Relaxed structures from a DFT study of a free-standing (111) film of 2 cation layers cut from polar orthorhombic (Pca21) ZrO2; polar axis c, with 1 × (OH⁻ added on the positive face and H⁺ added on the negative face) per 46 Å² cell

They can include metastable forms, forms that only their symmetry keeps from distorting, and reference structures, such as a clean host or a free molecule. Many lattices were held, and may come from another functional. Learned potentials proposed many of the starting structures, and made any amorphous part.

A film (2 H, 17 O and 8 Zr atoms), relaxed in r2SCAN+rVV10:
27
Lattice="7.1749 0 0 3.5716 6.3778 0 0 0 21.3" pbc="T T F"
H 6.098 5.24 7.024
O 6.404 4.464 7.504
O 0.997 0.068 8.311
O 8.869 5.842 8.428
O 3.622 2.485 8.54
Zr 3.506 4.943 9.091
O 6.972 2.439 9.232
Zr 1.837 1.609 9.281
Zr 7.232 4.613 9.297
Zr 5.19 1.37 9.353
O 3.369 0.215 9.969
O 9.075 3.72 10.027
O 5.179 4.395 10.177
O 10.136 6.351 10.57
O 1.635 1.452 11.316
O 4.644 1.974 11.277
O 7.287 4.647 11.642
Zr 8.8 3.315 12.143
Zr 5.371 3.769 12.101
Zr 3.485 0.357 12.18
Zr 7.054 0.28 12.455
O 3.344 4.327 12.497
O 6.914 2.421 12.869
O 5.326 5.758 12.925
O 5.185 0.045 13.183
O 2.705 1.916 13.522
H 3.206 2.233 14.276

A film (2 H, 17 O and 8 Zr atoms), relaxed in r2SCAN+rVV10:
27
Lattice="7.1749 0 0 3.5716 6.3778 0 0 0 21.1" pbc="T T F"
H 5.759 5.318 7.018
O 5.765 4.558 7.61
O 0.816 0.289 8.118
O 8.789 5.762 8.213
O 3.657 2.509 8.337
Zr 3.633 4.923 8.794
Zr 5.223 1.33 9.149
Zr 1.847 1.69 9.104
O 6.93 2.558 9.081
Zr 7.216 4.647 9.166
O 3.341 0.266 9.754
O 9.122 3.744 9.846
O 5.103 4.52 10.096
O 10.089 6.371 10.354
O 1.609 1.477 11.127
O 4.639 2.01 11.056
O 7.276 4.67 11.39
Zr 8.798 3.348 11.946
Zr 3.473 0.393 11.975
Zr 5.346 3.787 11.951
Zr 7.041 0.289 12.228
O 3.324 4.37 12.361
O 6.913 2.465 12.68
O 5.333 5.787 12.74
O 5.164 0.077 12.969
O 2.717 1.948 13.312
H 3.201 2.253 14.082
